Relaxed structures: R3m MoS2(0001) on P-3m1 SnSe2(0001)

4 cells of MoS2(0001) on 3 of SnSe2(0001), with [11-20] along [1-100]; the film is strained by +4.5% and +4.5% in the plane and −2.0% along its normal. The learned potential PET-MAD placed the film on the substrate, for up to three pairs of terminations. DFT then relaxed up to 6 Å on each side of the interface, with the rest of the substrate held and the rest of the film rigid, and the same atoms of each slab alone.

The interface (16 Mo, 32 S, 24 Se and 12 Sn atoms), relaxed in r2SCAN+rVV10:
84
Lattice="0 6.6416 0 -5.7518 -3.3208 0 0 0 60.48" pbc="T T F"
Se -3.827 -2.209 7.147
Se -5.744 1.112 7.147
Se -1.91 1.112 7.147
Sn -3.827 0.003 8.715
Sn -5.744 3.324 8.715
Sn -1.909 3.324 8.715
Se -5.747 -1.104 10.288
Se -1.912 -1.104 10.288
Se -3.83 2.217 10.288
Se -3.834 -2.214 13.321
Se -1.917 1.107 13.321
Se 0 4.428 13.321
Sn -3.834 0 14.897
Sn 0 0 14.897
Sn -1.917 3.321 14.897
Se -1.917 -1.107 16.472
Se -3.834 2.214 16.472
Se 0 2.214 16.472
Se -3.834 -2.214 19.542
Se -1.917 1.107 19.542
Se 0 4.428 19.542
Sn -3.834 0 21.117
Sn 0 0 21.117
Sn -1.917 3.321 21.117
Se -1.917 -1.107 22.693
Se -3.834 2.214 22.693
Se 0 2.214 22.693
Se -3.853 -2.204 25.707
Se -1.926 1.101 25.704
Se 0 4.439 25.705
Sn -3.843 0.006 27.285
Sn -0.011 0.005 27.286
Sn -1.927 3.327 27.26
Se -3.827 2.228 28.849
Se -0.028 2.23 28.846
Se -1.927 5.523 28.851
S -1.995 3.459 32.149
S -4.859 -1.527 32.162
S -1.996 0.152 32.157
S -4.884 1.795 32.16
Mo -3.913 0.14 33.669
Mo -1.032 1.803 33.667
Mo -3.912 3.455 33.668
Mo -1.043 5.123 33.667
S -4.867 -1.523 35.18
S -1.995 0.144 35.178
S -4.876 1.798 35.179
S -1.995 3.46 35.176
S -2.955 -1.521 38.191
S -0.079 0.139 38.191
S -2.955 1.799 38.191
S -0.079 3.46 38.191
Mo -4.873 -1.52 39.707
Mo -1.997 0.14 39.707
Mo -4.873 1.8 39.707
Mo -1.997 3.461 39.707
S -2.955 -1.522 41.222
S -0.079 0.138 41.222
S -2.955 1.799 41.222
S -0.079 3.459 41.222
S -3.913 0.139 44.27
S -1.038 1.799 44.27
S -3.913 3.46 44.27
S -1.038 5.12 44.27
Mo -2.955 -1.52 45.786
Mo -0.08 0.14 45.786
Mo -2.955 1.8 45.786
Mo -0.08 3.461 45.786
S -3.914 0.138 47.301
S -1.038 1.799 47.301
S -3.914 3.459 47.301
S -1.038 5.119 47.301
S -4.868 -1.516 50.32
S -1.992 0.144 50.32
S -4.868 1.804 50.32
S -1.992 3.465 50.32
Mo -3.911 0.143 51.836
Mo -1.035 1.803 51.836
Mo -3.911 3.464 51.836
Mo -1.035 5.124 51.836
S -4.869 -1.518 53.35
S -1.993 0.142 53.35
S -4.869 1.803 53.35
S -1.993 3.463 53.35

The strained slab of R3m MoS2(0001) alone (16 Mo and 32 S atoms), relaxed in r2SCAN+rVV10:
48
Lattice="0 6.6416 0 -5.7518 -3.3208 0 0 0 34.56" pbc="T T F"
S -4.876 -1.515 6.68
S -2 0.146 6.68
S -4.876 1.806 6.68
S -2 3.466 6.68
Mo -3.917 0.145 8.192
Mo -1.041 1.806 8.192
Mo -3.917 3.466 8.192
Mo -1.042 5.127 8.192
S -4.876 -1.515 9.702
S -2 0.145 9.703
S -4.876 1.806 9.703
S -2 3.466 9.702
S -2.957 -1.517 12.728
S -0.081 0.144 12.728
S -2.957 1.804 12.728
S -0.081 3.464 12.728
Mo -4.875 -1.516 14.244
Mo -1.999 0.145 14.244
Mo -4.875 1.805 14.244
Mo -1.999 3.466 14.244
S -2.957 -1.517 15.759
S -0.082 0.143 15.759
S -2.957 1.803 15.759
S -0.082 3.464 15.759
S -3.916 0.144 18.807
S -1.04 1.804 18.807
S -3.916 3.464 18.807
S -1.04 5.125 18.807
Mo -2.958 -1.516 20.323
Mo -0.082 0.145 20.323
Mo -2.958 1.805 20.323
Mo -0.082 3.466 20.323
S -3.916 0.143 21.838
S -1.04 1.803 21.838
S -3.916 3.464 21.838
S -1.04 5.124 21.838
S -4.87 -1.512 24.857
S -1.994 0.149 24.857
S -4.87 1.809 24.857
S -1.994 3.47 24.857
Mo -3.913 0.148 26.373
Mo -1.037 1.808 26.373
Mo -3.913 3.469 26.373
Mo -1.037 5.129 26.373
S -4.871 -1.513 27.887
S -1.995 0.147 27.887
S -4.871 1.808 27.887
S -1.995 3.468 27.887
